Relaxed crystal structures

ThMo6Se6S2 (R-3), relaxed in r2SCAN+rVV10:
{"group": "R-3", "cell": {"a": 9.474, "c": 11.549}, "sites": [["Th", "3a", 0, 0, 0], ["Mo", "18f", 0.0164, 0.168, 0.4039], ["Se", "18f", 0.3403, 0.2961, 0.4164], ["S", "6c", 0, 0, 0.2413]]}

NaLi3Mo6Se6S2 (R3), relaxed in r2SCAN+rVV10:
{"group": "R3", "cell": {"a": 10.11, "c": 11.343}, "sites": [["Na", "3a", 0, 0, 0.0072], ["Li", "9b", 0.3793, 0.1842, 0.149], ["Mo", "9b", 0.0163, 0.1579, 0.4038], ["Mo", "9b", 0.9839, 0.8412, 0.5934], ["Se", "9b", 0.3145, 0.2771, 0.3996], ["Se", "9b", 0.6873, 0.7215, 0.5994], ["S", "3a", 0, 0, 0.2375], ["S", "3a", 0, 0, 0.767]]}

ThMo6Se3S5 (R3), relaxed in r2SCAN+rVV10:
{"group": "R3", "cell": {"a": 9.278, "c": 11.505}, "sites": [["Th", "3a", 0, 0, 0], ["Mo", "9b", 0.0171, 0.1732, 0.407], ["Mo", "9b", 0.9833, 0.8293, 0.5991], ["Se", "9b", 0.3466, 0.2998, 0.4208], ["S", "9b", 0.6694, 0.7124, 0.5876], ["S", "3a", 0, 0, 0.2451], ["S", "3a", 0, 0, 0.7619]]}

LiLaMo6Se6S2 (P1), relaxed in r2SCAN+rVV10:
{"group": "P1", "cell": {"a": 6.805, "b": 6.794, "c": 6.837, "alpha": 91.47, "beta": 89.71, "gamma": 90.88}, "sites": [["La", "1a", 0, 0, 0], ["Li", "1a", 0.5021, 0.8707, 0.9611], ["Mo", "1a", 0.4269, 0.5372, 0.2465], ["Mo", "1a", 0.561, 0.2269, 0.4224], ["Mo", "1a", 0.2433, 0.4056, 0.5563], ["Mo", "1a", 0.5804, 0.4301, 0.7618], ["Mo", "1a", 0.4453, 0.7407, 0.5828], ["Mo", "1a", 0.7643, 0.5626, 0.4504], ["Se", "1a", 0.7509, 0.3615, 0.1218], ["Se", "1a", 0.3691, 0.1079, 0.7401], ["Se", "1a", 0.1271, 0.7285, 0.3789], ["Se", "1a", 0.2496, 0.6075, 0.8867], ["Se", "1a", 0.6429, 0.8649, 0.2755], ["Se", "1a", 0.8805, 0.2394, 0.6255], ["S", "1a", 0.2533, 0.2254, 0.2461], ["S", "1a", 0.7586, 0.7428, 0.7618]]}

ThW6Se6S2 (R-3), relaxed in r2SCAN+rVV10:
{"group": "R-3", "cell": {"a": 9.495, "c": 11.545}, "sites": [["Th", "3a", 0, 0, 0], ["W", "18f", 0.0157, 0.1679, 0.4038], ["Se", "18f", 0.3417, 0.2978, 0.4168], ["S", "6c", 0, 0, 0.2401]]}

Li2Mo3Se3S (P1), relaxed in r2SCAN+rVV10:
{"group": "P1", "cell": {"a": 6.917, "b": 6.899, "c": 6.888, "alpha": 94.4, "beta": 96.14, "gamma": 95.35}, "sites": [["Li", "1a", 0.88, 0.045, 0.075], ["Li", "1a", 0.364, -0.0373, 0.0478], ["Li", "1a", 0.974, 0.5671, 1.0109], ["Li", "1a", 1.0192, 0.9581, 0.6108], ["Mo", "1a", 0.4122, 0.5302, 0.2494], ["Mo", "1a", 0.5395, 0.2325, 0.4233], ["Mo", "1a", 0.2431, 0.4018, 0.5459], ["Mo", "1a", 0.5865, 0.4458, 0.7631], ["Mo", "1a", 0.4608, 0.7449, 0.5909], ["Mo", "1a", 0.7557, 0.5739, 0.4655], ["Se", "1a", 0.7094, 0.3599, 0.1327], ["Se", "1a", 0.3761, 0.1107, 0.7237], ["Se", "1a", 0.122, 0.7049, 0.3723], ["Se", "1a", 0.2893, 0.6125, 0.8781], ["Se", "1a", 0.63, 0.8669, 0.2906], ["Se", "1a", 0.8753, 0.2759, 0.6399], ["S", "1a", 0.213, 0.2121, 0.225], ["S", "1a", 0.7845, 0.7704, 0.7907]]}

LiAcMo6Se6S2 (P1), relaxed in r2SCAN+rVV10:
{"group": "P1", "cell": {"a": 6.863, "b": 6.843, "c": 6.88, "alpha": 90.75, "beta": 89.71, "gamma": 90.48}, "sites": [["Ac", "1a", 0, 0, 0], ["Li", "1a", 0.5042, 0.8631, 0.953], ["Mo", "1a", 0.4242, 0.5429, 0.2457], ["Mo", "1a", 0.5607, 0.2336, 0.4199], ["Mo", "1a", 0.2449, 0.4089, 0.5547], ["Mo", "1a", 0.5801, 0.4321, 0.7557], ["Mo", "1a", 0.4426, 0.742, 0.5786], ["Mo", "1a", 0.7594, 0.5669, 0.4449], ["Se", "1a", 0.7449, 0.3699, 0.1186], ["Se", "1a", 0.3742, 0.1096, 0.7359], ["Se", "1a", 0.1234, 0.7296, 0.3787], ["Se", "1a", 0.2521, 0.6065, 0.8833], ["Se", "1a", 0.6338, 0.8709, 0.2725], ["Se", "1a", 0.8809, 0.2466, 0.619], ["S", "1a", 0.255, 0.2339, 0.2479], ["S", "1a", 0.7547, 0.7423, 0.7532]]}

Li2SrMo6Se6S2 (P1), relaxed in r2SCAN+rVV10:
{"group": "P1", "cell": {"a": 6.94, "b": 6.894, "c": 6.93, "alpha": 92.03, "beta": 90.86, "gamma": 90.28}, "sites": [["Sr", "1a", 0.0044, 0.0093, -0.0188], ["Li", "1a", 0.5094, 0.8997, 0.9591], ["Li", "1a", 0.0455, 0.4947, 0.122], ["Mo", "1a", 0.4233, 0.5552, 0.2496], ["Mo", "1a", 0.5551, 0.245, 0.4194], ["Mo", "1a", 0.2447, 0.4226, 0.5513], ["Mo", "1a", 0.5781, 0.4432, 0.7522], ["Mo", "1a", 0.4438, 0.7529, 0.5794], ["Mo", "1a", 0.7532, 0.5755, 0.4499], ["Se", "1a", 0.7235, 0.3662, 0.1164], ["Se", "1a", 0.3722, 0.124, 0.726], ["Se", "1a", 0.1194, 0.7427, 0.3828], ["Se", "1a", 0.2643, 0.6275, 0.8805], ["Se", "1a", 0.633, 0.878, 0.2812], ["Se", "1a", 0.8783, 0.2629, 0.6173], ["S", "1a", 0.2489, 0.2448, 0.2415], ["S", "1a", 0.7516, 0.7504, 0.7599]]}

LiAcMo6Se6S2 (P-1), relaxed in r2SCAN+rVV10:
{"group": "P-1", "cell": {"a": 13.729, "b": 6.84, "c": 6.88, "alpha": 90.74, "beta": 89.73, "gamma": 90.47}, "sites": [["Ac", "1a", 0, 0, 0], ["Ac", "1d", 0.5, 0, 0], ["Li", "2i", 0.2516, 0.8727, 0.9514], ["Mo", "2i", 0.2111, 0.5513, 0.2444], ["Mo", "2i", 0.2793, 0.2422, 0.4187], ["Mo", "2i", 0.1214, 0.4177, 0.5533], ["Mo", "2i", 0.289, 0.4403, 0.7545], ["Mo", "2i", 0.2204, 0.7507, 0.5774], ["Mo", "2i", 0.3787, 0.5755, 0.4435], ["Se", "2i", 0.3717, 0.3774, 0.1174], ["Se", "2i", 0.1858, 0.1179, 0.7342], ["Se", "2i", 0.0608, 0.7394, 0.3787], ["Se", "2i", 0.1254, 0.6146, 0.8821], ["Se", "2i", 0.3157, 0.8794, 0.271], ["Se", "2i", 0.4394, 0.2559, 0.6192], ["S", "2i", 0.1263, 0.2425, 0.2464], ["S", "2i", 0.3762, 0.7504, 0.752]]}
